Relaxed structures from a DFT study of interstitial O in amorphous InGaZnO4 of low density (4.75 g/cm³)

They can include metastable forms and reference structures, such as a clean host or a free molecule. Learned potentials proposed many of the starting structures, and made any amorphous part.

A periodic cell (Ga24In24O97Zn24), relaxed in r2SCAN:
169
Lattice="13.9141 0 0 0 13.9141 0 0 0 13.9141" pbc="T T T"
Zn 4.99 1.176 0.016
O 12.019 2.222 0.018
Zn 7.79 13.725 0.008
O 6.306 9.01 0.09
In 5.07 4.359 0.2
O 3.617 5.801 0.202
O 11.076 8.767 0.224
Zn 2.314 9.799 0.31
O 6.87 1.532 0.549
In 7.363 7.246 0.523
O 6.675 12.293 0.568
O 4.068 13.492 0.58
In 13.282 8.423 0.739
In 11.098 10.892 0.651
O 0.335 5.542 0.889
O 1.44 8.202 0.873
O 8.992 10.812 1.008
O 13.112 10.485 1.126
Zn 9.329 4.832 1.252
O 11.283 4.392 1.391
Zn 2.144 6.451 1.357
O 8.997 6.656 1.715
Ga 5.242 12.623 1.659
O 4.953 3.17 1.847
Zn 5.402 9.064 1.757
O 11.103 0.51 2.007
Zn 10.417 7.916 1.97
Zn 12.772 5.515 2.113
O 2.163 10.901 2.069
Zn 6.73 2.507 2.19
In 11.61 2.502 2.329
O 12.291 7.455 2.346
O 6.27 7.315 2.383
O 8.016 4.143 2.51
O 3.859 8.501 2.75
O 5.055 10.946 2.68
In 0.239 11.225 2.747
O 10.852 11.686 2.717
Ga 9.156 10.888 2.831
O 2.85 5.681 3.052
Zn 4.041 4.12 3.162
Zn 7.566 6.038 3.159
O 9.666 9.187 3.239
Ga 3.324 10.177 3.283
O 13.508 13.102 3.286
Ga 11.627 13.211 3.291
O 5.687 13.442 3.288
O 13.375 2.488 3.381
O 10.174 2.628 3.928
In 4.721 7.021 3.933
O 7.116 2.013 4.023
O 12.53 5.251 4.006
Ga 6.147 11.804 4.027
Ga 8.475 3.303 4.098
O 7.96 11.527 4.052
O 5.66 5.175 4.257
Zn 12.616 7.183 4.344
O 13.862 10.24 4.54
Ga 1.805 5.868 4.606
O 0.705 7.337 4.552
In 13.675 0.848 4.721
O 3.909 2.867 4.653
O 8.483 6.764 4.66
In 5.332 1.265 4.767
Ga 13.258 3.797 4.774
O 11.691 0.084 4.954
O 2.794 9.847 4.984
In 9.528 8.422 5.123
O 1.078 4.307 5.201
Ga 1.157 8.996 5.169
O 3.341 6.224 5.611
O 11.473 8.007 5.629
O 5.497 11.108 5.584
O 1.45 1.153 5.732
O 8.323 4.209 5.66
In 10.729 1.75 5.756
O 5.741 7.576 5.825
O 4.319 13.727 5.78
Zn 2.203 2.858 5.868
O 12.601 2.577 5.988
In 4.632 4.439 5.981
Zn 8.394 11.521 6.027
Zn 13.841 11.447 6.142
In 7.361 6.129 6.211
O 8.215 9.545 6.314
O 1.572 12.221 6.498
In 6.026 9.427 6.739
Zn 2.562 13.848 6.711
O 5.773 2.046 6.804
Ga 5.339 12.599 6.787
O 9.816 12.435 6.865
O 7.121 12.831 6.927
O 9.119 1.521 6.967
Zn 3.91 7.355 7.037
O 1.144 9.085 7.014
In 7.574 2.978 7.096
Zn 12.019 8.964 7.134
In 2.719 10.656 7.236
O 12.462 10.849 7.187
O 3.328 3.524 7.333
O 6.129 4.893 7.375
O 4.104 9.165 7.595
O 8.544 6.833 7.854
O 4.17 11.983 8.049
Ga 4.404 2.245 8.096
In 8.643 13.717 8.085
Zn 8.544 8.792 8.239
O 3.378 0.778 8.416
In 10.952 11.549 8.353
O 10.338 9.398 8.46
O 6.826 9.63 8.682
O 8.418 3.75 8.788
O 4.04 6.63 8.789
Ga 0.685 9.064 8.804
O 12.881 8.47 8.878
Ga 8.594 5.561 9.172
O 1.562 10.669 9.201
In 5.34 5.247 9.414
O 5.339 3.073 9.506
O 9.85 12.839 9.601
O 7.646 0.736 9.72
In 4.051 13.268 9.742
Zn 3.648 8.117 9.86
Ga 11.515 9.134 9.921
O 5.978 12.334 9.946
Zn 7.626 2.589 10.044
O 1.624 8.031 10.003
Ga 5.882 10.492 9.976
O 7.109 5.896 10.256
O 11.659 10.894 10.356
O 4.137 9.926 10.476
O 9.732 5.306 10.604
Ga 2.418 10.683 10.824
Ga 7.071 13.414 10.943
O 4.917 0.947 11.008
O 11.021 7.921 11.167
Zn 11.293 6.056 11.28
O 2.982 12.391 11.3
Ga 5.107 2.957 11.386
O 4.466 4.819 11.363
In 10.125 11.908 11.426
O 6.425 10.039 11.679
O 7.046 3.216 11.759
Ga 1.136 8.037 11.776
O 4.111 7.724 11.883
In 8.086 5.293 12.02
O 5.658 0.204 12.063
O 1.617 6.191 12.097
O 8.142 12.541 12.126
O 1.624 9.762 12.235
Ga 3.468 6.055 12.305
O 9.383 10.131 12.277
O 12.372 4.97 12.435
Ga 4.939 9.266 12.472
Ga 10.016 8.467 12.614
O 13.448 7.609 12.662
O 8.714 7.213 12.819
O 4.387 2.723 13.036
Ga 0.036 5.823 13.046
Zn 3.829 12.341 13.001
Zn 8.132 2.482 13.235
O 11.243 12.434 13.153
O 9.204 0.907 13.254
O 9.461 4.034 13.314
In 7.593 10.732 13.303
Ga 11.335 3.836 13.476
O 4.019 10.465 13.564
O 6.821 5.36 13.725
In 11.067 0.421 13.843

A periodic cell (Ga24In24O97Zn24), relaxed in HSE06:
169
Lattice="13.9141 0 0 0 13.9141 0 0 0 13.9141" pbc="T T T"
Zn 7.799 13.722 0.024
O 6.317 9.005 0.096
In 5.058 4.364 0.189
O 3.593 5.776 0.184
O 11.069 8.792 0.217
Zn 2.295 9.774 0.315
O 6.87 1.529 0.548
In 7.358 7.234 0.511
O 6.685 12.283 0.576
O 4.082 13.482 0.57
In 13.274 8.427 0.747
In 11.107 10.906 0.653
O 0.321 5.509 0.876
O 1.418 8.185 0.893
O 9.005 10.832 0.998
Zn 9.343 4.829 1.249
O 13.106 10.479 1.151
O 11.288 4.355 1.383
Zn 2.121 6.415 1.353
O 8.999 6.657 1.694
Ga 5.253 12.628 1.66
O 4.958 3.209 1.842
Zn 5.439 9.065 1.783
O 11.141 0.516 1.983
Zn 10.408 7.936 1.958
Zn 12.759 5.511 2.108
O 2.159 10.889 2.074
Zn 6.72 2.521 2.182
In 11.615 2.494 2.333
O 12.281 7.449 2.331
O 6.287 7.305 2.38
O 8.033 4.141 2.513
O 5.06 10.954 2.687
O 10.851 11.708 2.708
O 3.898 8.506 2.78
Ga 9.16 10.906 2.821
In 0.25 11.231 2.75
O 2.833 5.681 3.063
Zn 4.035 4.124 3.173
Zn 7.6 6.048 3.154
O 9.653 9.202 3.234
Ga 3.333 10.177 3.281
O 13.523 13.106 3.276
Ga 11.645 13.221 3.276
O 5.682 13.443 3.288
O 13.368 2.496 3.389
O 10.172 2.607 3.927
In 4.741 7.022 3.946
O 7.106 2.009 4.013
O 12.532 5.252 4.006
O 7.968 11.541 4.044
Ga 6.155 11.815 4.026
Ga 8.474 3.285 4.092
O 5.639 5.178 4.268
Zn 12.611 7.18 4.35
O 13.872 10.258 4.539
Ga 1.809 5.882 4.62
O 0.703 7.347 4.58
In 13.688 0.857 4.701
O 3.918 2.87 4.665
O 8.485 6.764 4.676
In 5.334 1.279 4.781
Ga 13.26 3.808 4.784
O 11.714 0.105 4.932
O 2.782 9.873 4.973
In 9.514 8.431 5.108
O 1.075 4.321 5.21
Ga 1.161 9.012 5.171
O 8.307 4.199 5.646
O 3.348 6.233 5.616
O 11.451 8.024 5.617
O 5.54 11.125 5.594
O 1.447 1.153 5.723
In 10.746 1.751 5.752
O 5.76 7.585 5.824
O 4.343 13.737 5.79
Zn 2.196 2.865 5.874
O 12.595 2.593 5.99
In 4.627 4.449 5.986
Zn 8.389 11.534 6.033
In 7.361 6.125 6.215
Zn 13.843 11.432 6.164
O 8.22 9.546 6.311
O 1.568 12.219 6.536
In 6.031 9.432 6.735
Zn 2.567 13.847 6.707
O 5.789 2.054 6.811
Ga 5.354 12.606 6.801
O 9.823 12.424 6.888
O 9.143 1.519 6.962
Zn 3.92 7.366 7.046
O 1.144 9.106 7.015
O 7.133 12.841 6.962
In 7.591 2.968 7.083
Zn 11.99 8.963 7.142
O 12.453 10.845 7.205
O 3.338 3.521 7.329
In 2.719 10.668 7.26
O 6.121 4.904 7.366
O 4.11 9.188 7.553
O 8.531 6.82 7.859
Ga 4.413 2.248 8.097
O 4.169 12.004 8.051
In 8.674 13.721 8.088
Zn 8.536 8.786 8.238
O 3.392 0.783 8.424
In 10.959 11.546 8.369
O 10.328 9.401 8.478
O 6.816 9.637 8.679
O 8.407 3.737 8.775
O 4.061 6.645 8.794
Ga 0.676 9.056 8.799
O 12.873 8.466 8.88
Ga 8.581 5.542 9.167
O 1.556 10.652 9.21
In 5.338 5.246 9.407
O 5.339 3.083 9.502
O 9.88 12.845 9.61
O 7.665 0.718 9.715
In 4.042 13.273 9.751
Zn 3.625 8.094 9.897
Ga 11.51 9.128 9.926
Zn 7.627 2.574 10.041
O 1.6 8.021 10.005
Ga 5.87 10.483 9.983
O 5.952 12.325 9.974
O 7.102 5.872 10.254
O 11.65 10.883 10.366
O 4.126 9.913 10.471
O 9.718 5.299 10.596
Ga 2.413 10.673 10.828
Ga 7.071 13.405 10.935
O 4.917 0.95 11.01
O 11.026 7.916 11.177
O 4.441 4.816 11.34
Zn 11.288 6.043 11.25
O 2.973 12.384 11.296
Ga 5.106 2.967 11.376
In 10.126 11.902 11.428
O 6.409 10.038 11.69
O 7.049 3.214 11.75
Ga 1.111 8.031 11.774
O 4.107 7.715 11.901
O 5.68 0.248 12.03
In 8.084 5.293 12.016
O 1.599 6.188 12.089
O 8.143 12.54 12.12
O 1.61 9.749 12.23
Ga 3.448 6.042 12.294
O 9.365 10.128 12.26
O 12.364 4.964 12.424
Ga 4.94 9.252 12.488
Ga 10.01 8.471 12.61
O 13.444 7.603 12.685
O 8.713 7.21 12.818
O 4.395 2.732 13.026
Ga 0.024 5.812 13.042
Zn 3.782 12.313 13.019
Zn 8.135 2.47 13.222
O 11.242 12.435 13.151
O 9.217 0.901 13.277
O 9.464 4.033 13.31
In 7.595 10.736 13.297
Ga 11.336 3.82 13.461
O 3.998 10.44 13.562
O 6.797 5.37 13.697
In 11.085 0.425 13.823
Zn 4.997 1.171 13.9
O 12.033 2.211 13.889

A periodic cell (Ga24In24O97Zn24, charge -1, net moment 1 μB), relaxed in r2SCAN:
169
Lattice="13.9141 0 0 0 13.9141 0 0 0 13.9141" pbc="T T T"
O 11.953 2.217 0.033
Zn 4.959 1.2 0.105
O 6.265 9.008 0.102
O 3.618 5.858 0.231
O 11.093 8.723 0.228
Zn 2.318 9.914 0.275
In 7.322 7.237 0.529
O 6.87 1.607 0.558
In 11.046 10.864 0.603
O 6.762 12.25 0.701
O 4.036 13.53 0.712
O 1.465 8.275 0.825
In 13.296 8.44 0.751
O 0.327 5.636 0.897
O 8.963 10.583 1.034
O 13.067 10.496 1.123
Zn 9.325 4.874 1.261
O 11.282 4.42 1.402
Zn 2.177 6.539 1.373
O 4.887 3.26 1.615
O 8.986 6.696 1.717
Ga 5.249 12.619 1.686
Zn 5.407 9.078 1.795
O 11.014 0.536 2.016
Zn 10.425 7.934 1.99
Zn 6.65 2.688 2.134
Zn 12.773 5.54 2.125
O 2.136 10.912 2.089
In 11.552 2.518 2.336
O 6.29 7.362 2.428
O 12.307 7.48 2.373
O 8.02 4.194 2.53
O 10.775 11.712 2.649
O 5.035 10.926 2.705
In 0.203 11.228 2.736
O 3.84 8.485 2.754
Ga 9.138 10.819 2.839
Zn 4.065 4.141 3.04
O 2.851 5.705 3.055
Zn 7.579 6.079 3.181
O 9.753 9.173 3.329
Ga 3.298 10.163 3.282
O 13.433 13.092 3.272
Ga 11.552 13.214 3.272
O 5.707 13.406 3.334
O 13.326 2.48 3.369
O 7.034 2.067 3.944
O 10.126 2.652 3.942
In 4.707 7.006 3.944
O 12.494 5.25 4.01
Ga 6.147 11.759 4.041
Ga 8.415 3.306 4.11
O 7.952 11.456 4.065
O 5.65 5.154 4.221
Zn 12.618 7.182 4.36
O 3.917 2.859 4.531
O 13.856 10.216 4.522
Ga 1.819 5.852 4.614
O 0.707 7.318 4.582
In 13.616 0.833 4.702
In 5.316 1.239 4.728
O 8.499 6.72 4.712
Ga 13.23 3.791 4.76
O 11.624 0.091 4.937
O 2.79 9.829 4.993
O 1.058 4.286 5.146
In 9.54 8.378 5.188
Ga 1.154 8.983 5.18
O 1.439 1.112 5.636
O 3.351 6.19 5.626
O 5.508 11.074 5.609
Zn 2.208 2.817 5.71
O 8.258 4.159 5.701
O 11.487 7.953 5.686
In 10.681 1.765 5.76
O 5.737 7.539 5.846
O 4.319 13.72 5.778
In 4.667 4.371 5.947
O 12.569 2.57 5.978
Zn 8.378 11.477 6.036
Zn 13.854 11.415 6.123
In 7.35 6.096 6.255
O 8.199 9.504 6.341
O 1.574 12.205 6.469
Zn 2.544 13.839 6.68
O 5.693 2.098 6.785
In 6.005 9.387 6.77
Ga 5.354 12.593 6.775
O 9.81 12.353 6.883
O 7.136 12.845 6.905
O 9.078 1.493 6.972
O 1.108 9.115 7.024
Zn 3.933 7.269 7.088
In 7.516 2.947 7.169
O 3.253 3.502 7.215
Zn 12.037 8.932 7.169
In 2.721 10.646 7.235
O 12.495 10.816 7.191
O 6.098 4.886 7.424
O 4.071 9.114 7.604
O 8.583 6.81 7.861
O 4.167 11.975 8.01
Ga 4.285 2.262 8.08
In 8.682 13.664 8.105
Zn 8.553 8.776 8.26
O 3.308 0.761 8.379
In 11.016 11.54 8.363
O 10.345 9.389 8.476
O 6.815 9.546 8.709
O 8.502 3.73 8.78
Ga 0.676 9.119 8.828
O 4.042 6.642 8.877
O 12.888 8.473 8.919
Ga 8.618 5.543 9.179
O 1.568 10.718 9.206
O 5.095 3.15 9.51
In 5.304 5.249 9.562
O 10.059 12.937 9.568
In 4.085 13.264 9.69
O 7.845 0.701 9.785
Zn 3.64 8.208 9.839
O 6.05 12.301 9.833
O 1.623 8.085 10.012
Ga 11.507 9.125 9.952
Ga 5.917 10.488 9.988
Zn 8.103 2.509 10.141
O 7.14 5.887 10.254
O 4.144 10.007 10.438
O 11.661 10.875 10.388
O 9.747 5.256 10.622
O 5.301 0.782 10.705
Ga 2.441 10.777 10.837
Ga 6.914 13.474 10.958
Ga 5.321 2.563 11.248
O 10.975 7.896 11.166
Zn 11.293 6.047 11.292
O 3.023 12.476 11.29
In 10.112 11.956 11.395
O 4.587 5.003 11.599
O 7.144 3.143 11.677
O 6.441 10.028 11.694
Ga 1.147 8.121 11.789
O 3.977 7.899 11.931
In 8.088 5.311 12.031
O 8.138 12.506 12.03
O 1.596 6.254 12.087
O 1.603 9.862 12.229
O 9.447 10.158 12.319
Ga 3.436 6.211 12.352
O 12.386 4.991 12.454
Ga 4.937 9.343 12.529
O 5.772 13.606 12.542
Ga 10.007 8.463 12.634
O 13.442 7.675 12.651
O 4.433 2.57 12.817
O 8.679 7.236 12.821
Zn 4.08 12.487 12.935
Ga 0.035 5.893 13.048
O 9.13 0.906 13.14
O 11.194 12.451 13.166
Zn 8.145 2.532 13.3
O 9.472 4.061 13.329
In 7.614 10.757 13.296
Ga 11.344 3.857 13.494
O 4.032 10.593 13.554
O 6.858 5.314 13.744
In 5.004 4.351 13.762
Zn 7.614 13.762 13.767
In 10.947 0.431 13.857

A periodic cell (Ga24In24O97Zn24, charge -1, net moment 1 μB), relaxed in HSE06:
169
Lattice="13.9141 0 0 0 13.9141 0 0 0 13.9141" pbc="T T T"
O 11.978 2.206 -0.001
Zn 4.95 1.209 0.101
O 6.282 9.002 0.113
O 3.591 5.836 0.225
O 11.081 8.773 0.22
Zn 2.299 9.903 0.279
In 7.317 7.217 0.516
O 6.863 1.602 0.55
In 11.079 10.895 0.624
O 6.74 12.245 0.684
O 4.034 13.531 0.708
In 13.29 8.453 0.764
O 0.314 5.603 0.892
O 1.445 8.267 0.852
O 8.994 10.685 1.007
O 13.08 10.5 1.153
Zn 9.339 4.864 1.258
O 11.287 4.38 1.399
Zn 2.149 6.508 1.375
O 4.885 3.285 1.596
O 8.989 6.688 1.696
Ga 5.246 12.623 1.682
Zn 5.45 9.077 1.826
O 11.07 0.53 1.996
Zn 10.411 7.953 1.965
Zn 6.642 2.698 2.12
Zn 12.757 5.537 2.123
O 2.142 10.906 2.098
In 11.563 2.502 2.341
O 6.304 7.342 2.418
O 12.292 7.477 2.354
O 8.032 4.186 2.528
O 5.046 10.934 2.711
O 10.803 11.717 2.673
O 3.883 8.492 2.79
Ga 9.146 10.859 2.82
In 0.228 11.241 2.752
Zn 4.059 4.139 3.041
O 2.838 5.707 3.069
Zn 7.608 6.082 3.176
O 9.695 9.186 3.29
Ga 3.313 10.163 3.284
O 13.463 13.101 3.279
Ga 11.586 13.222 3.272
O 5.698 13.413 3.326
O 13.323 2.493 3.383
O 7.022 2.062 3.931
O 10.124 2.622 3.934
O 12.496 5.257 4.014
In 4.723 7 3.955
Ga 6.158 11.779 4.035
Ga 8.415 3.283 4.098
O 7.965 11.489 4.052
O 5.626 5.148 4.221
Zn 12.614 7.185 4.363
O 3.922 2.86 4.54
O 13.863 10.235 4.526
Ga 1.823 5.868 4.631
O 0.707 7.33 4.605
In 13.636 0.85 4.694
In 5.314 1.25 4.735
O 8.499 6.721 4.724
Ga 13.231 3.808 4.774
O 11.655 0.114 4.928
O 2.775 9.86 4.982
In 9.518 8.397 5.148
O 1.055 4.303 5.16
Ga 1.157 9.001 5.184
O 1.436 1.118 5.646
O 3.36 6.198 5.633
O 5.555 11.092 5.611
Zn 2.205 2.828 5.721
O 8.249 4.148 5.68
O 11.457 7.991 5.655
In 10.697 1.769 5.756
O 5.759 7.541 5.841
O 4.341 13.729 5.782
In 4.666 4.379 5.949
O 12.56 2.594 5.985
Zn 8.375 11.494 6.039
Zn 13.851 11.408 6.148
In 7.355 6.092 6.26
O 8.206 9.509 6.33
O 1.568 12.202 6.509
Zn 2.551 13.835 6.685
O 5.709 2.1 6.794
In 6.012 9.391 6.756
Ga 5.368 12.599 6.781
O 9.818 12.346 6.904
O 7.146 12.857 6.932
O 9.102 1.494 6.967
O 1.114 9.121 7.026
In 7.53 2.941 7.148
Zn 3.944 7.28 7.098
O 3.27 3.503 7.215
Zn 11.998 8.933 7.172
O 12.485 10.813 7.211
In 2.718 10.654 7.261
O 6.096 4.889 7.412
O 4.082 9.137 7.549
O 8.568 6.793 7.871
O 4.161 11.998 8.002
Ga 4.298 2.266 8.084
In 8.71 13.669 8.104
Zn 8.544 8.766 8.252
O 3.325 0.767 8.389
In 11.019 11.536 8.381
O 10.334 9.388 8.489
O 6.805 9.545 8.698
O 8.497 3.713 8.764
Ga 0.664 9.105 8.82
O 4.066 6.656 8.886
O 12.875 8.463 8.913
Ga 8.6 5.518 9.176
O 1.554 10.697 9.213
O 5.085 3.155 9.522
In 5.289 5.242 9.577
O 10.073 12.928 9.58
In 4.084 13.262 9.693
O 7.858 0.678 9.778
O 6.031 12.277 9.845
Zn 3.612 8.178 9.89
O 1.591 8.072 10.02
Ga 11.499 9.114 9.952
Ga 5.897 10.466 9.988
Zn 8.123 2.487 10.13
O 7.131 5.848 10.259
O 4.121 9.993 10.412
O 11.649 10.86 10.396
O 9.735 5.245 10.612
O 5.314 0.758 10.706
Ga 2.431 10.767 10.835
Ga 6.916 13.451 10.943
Ga 5.342 2.53 11.239
O 10.986 7.892 11.179
Zn 11.287 6.035 11.266
O 3.01 12.468 11.274
In 10.11 11.943 11.4
O 4.556 5.026 11.598
O 7.16 3.118 11.664
O 6.412 10.035 11.705
Ga 1.111 8.123 11.792
In 8.095 5.309 12.029
O 3.971 7.904 11.961
O 8.141 12.518 12.033
O 1.572 6.262 12.091
O 1.586 9.854 12.225
O 9.396 10.142 12.27
O 12.378 4.986 12.449
Ga 3.408 6.217 12.36
O 5.749 13.603 12.518
Ga 9.999 8.475 12.627
Ga 4.94 9.336 12.563
O 13.431 7.672 12.684
O 4.445 2.575 12.797
O 8.688 7.227 12.826
Zn 4.043 12.482 12.937
Ga 0.02 5.886 13.053
O 9.156 0.896 13.193
O 11.208 12.447 13.157
Zn 8.152 2.513 13.287
O 9.479 4.054 13.325
In 7.612 10.77 13.284
Ga 11.349 3.839 13.484
O 4.013 10.584 13.554
In 4.985 4.356 13.738
O 6.839 5.317 13.71
In 10.987 0.428 13.839
Zn 7.631 13.757 13.792

A periodic cell (Ga24In24O97Zn24, charge -1, net moment 1 μB), relaxed in r2SCAN:
169
Lattice="13.9141 0 0 0 13.9141 0 0 0 13.9141" pbc="T T T"
O 11.985 2.265 0.009
O 6.241 8.994 0.107
O 9.008 1.153 0.287
Zn 4.456 1.536 0.26
O 3.624 5.938 0.262
O 10.987 8.883 0.257
Zn 2.237 9.849 0.323
O 6.502 12.287 0.487
In 7.317 7.225 0.552
O 3.864 13.659 0.64
In 11.036 11.013 0.711
O 1.353 8.247 0.838
In 13.2 8.511 0.762
O 6.284 1.006 0.967
O 0.338 5.605 0.955
O 8.924 10.881 1.034
O 13.039 10.569 1.183
Zn 9.303 4.793 1.294
O 4.803 3.246 1.497
O 11.288 4.402 1.456
Zn 2.211 6.604 1.472
Ga 5.437 13.312 1.578
O 8.963 6.63 1.738
Zn 5.341 8.977 1.811
O 11.321 0.455 1.969
Zn 10.358 7.924 1.976
Zn 6.591 2.578 2.064
O 2.098 10.821 2.136
Zn 12.771 5.55 2.156
In 11.569 2.475 2.339
O 6.241 7.28 2.419
O 12.239 7.496 2.361
O 7.926 4.085 2.48
O 3.677 8.273 2.672
O 4.999 10.599 2.836
In 0.213 11.191 2.838
O 10.755 11.706 2.789
Ga 9.068 10.879 2.862
Zn 4.051 4.055 3.044
O 2.808 5.596 3.087
Zn 7.513 5.984 3.185
O 9.576 9.171 3.252
Ga 3.271 9.996 3.286
O 13.315 2.468 3.445
Ga 11.604 13.202 3.352
O 5.509 13.332 3.402
O 13.475 13.015 3.503
O 6.952 1.984 3.902
O 10.063 2.627 3.882
In 4.653 6.929 3.948
O 12.494 5.269 4.04
O 7.814 11.484 4.021
Ga 5.97 11.633 3.975
Ga 8.322 3.219 4.096
O 5.613 5.075 4.199
Zn 12.589 7.199 4.373
O 3.885 2.803 4.561
O 0.682 7.259 4.629
O 13.828 10.144 4.592
Ga 1.801 5.794 4.65
O 8.464 6.66 4.696
In 13.602 0.849 4.822
In 5.297 1.185 4.819
Ga 13.214 3.807 4.8
O 11.596 0.151 4.978
O 2.792 9.695 5.014
In 9.461 8.363 5.127
O 1.042 4.249 5.23
Ga 1.141 8.92 5.23
O 11.42 8.007 5.649
O 5.437 11.044 5.65
In 10.656 1.852 5.732
O 8.154 4.078 5.689
O 3.347 6.111 5.654
Zn 2.199 2.796 5.81
O 5.713 7.47 5.848
O 1.368 1.117 5.863
O 4.235 13.732 5.884
O 12.524 2.635 6.042
In 4.691 4.294 5.971
Zn 8.26 11.469 5.959
Zn 13.846 11.378 6.184
In 7.345 6.044 6.27
O 8.14 9.488 6.312
O 1.584 12.16 6.511
O 5.701 2.098 6.82
In 5.948 9.334 6.757
O 9.734 12.342 6.775
Ga 5.28 12.55 6.798
O 7.05 12.893 6.766
Zn 2.504 13.813 6.838
O 9.063 1.526 6.916
Zn 3.933 7.176 7.123
O 1.059 9.127 7.063
Zn 11.984 8.963 7.153
O 12.414 10.855 7.208
In 7.512 2.945 7.306
O 3.292 3.457 7.294
In 2.722 10.613 7.291
O 6.104 4.839 7.478
O 4.029 9.041 7.627
O 8.571 6.792 7.855
In 8.582 13.681 7.928
O 4.179 11.936 8.118
Ga 4.331 2.224 8.158
Zn 8.507 8.751 8.232
In 10.843 11.522 8.312
O 10.288 9.384 8.472
O 3.402 0.713 8.55
O 6.77 9.499 8.706
O 8.665 3.732 8.795
O 4.068 6.598 8.92
O 12.833 8.514 8.931
Ga 0.633 9.134 8.856
Ga 8.658 5.541 9.191
O 1.528 10.733 9.232
O 7.73 0.914 9.491
O 9.628 12.738 9.53
O 5.176 3.03 9.617
In 5.296 5.17 9.634
Zn 3.629 8.2 9.822
O 6.212 12.299 9.755
In 4.236 13.243 9.841
Ga 11.462 9.197 9.947
O 1.593 8.097 10.023
Ga 5.903 10.494 9.962
Zn 8.759 2.431 10.171
O 7.161 5.82 10.261
O 11.577 10.969 10.347
O 4.124 10.035 10.38
O 9.808 5.378 10.634
Ga 7.149 13.556 10.72
Ga 2.43 10.773 10.841
O 5.536 0.485 11.213
O 10.953 8.029 11.225
Ga 5.64 2.335 11.272
Zn 11.33 6.18 11.362
In 10.046 11.997 11.406
O 3.061 12.448 11.368
O 9.974 1.72 11.51
O 7.365 3.05 11.644
O 4.572 5.171 11.636
O 6.349 10.185 11.732
Ga 1.084 8.163 11.793
O 3.915 7.994 11.929
In 8.151 5.353 12.037
O 1.562 6.32 12.118
O 8.146 12.919 12.129
O 1.538 9.9 12.231
O 9.254 10.251 12.265
Ga 3.39 6.321 12.393
O 12.423 5.073 12.48
Ga 9.928 8.597 12.644
Ga 4.907 9.378 12.563
O 4.563 2.667 12.7
O 13.384 7.715 12.681
O 8.653 7.319 12.837
Zn 8.657 2.463 12.929
Ga 0.049 5.956 13.132
Zn 3.731 12.39 13.176
O 11.101 12.529 13.16
O 9.574 4.191 13.311
In 7.512 10.785 13.371
Ga 11.422 3.934 13.525
O 3.927 10.527 13.617
In 5.02 4.463 13.669
O 6.904 5.314 13.729
In 10.927 0.526 13.814
Zn 7.629 13.806 13.894
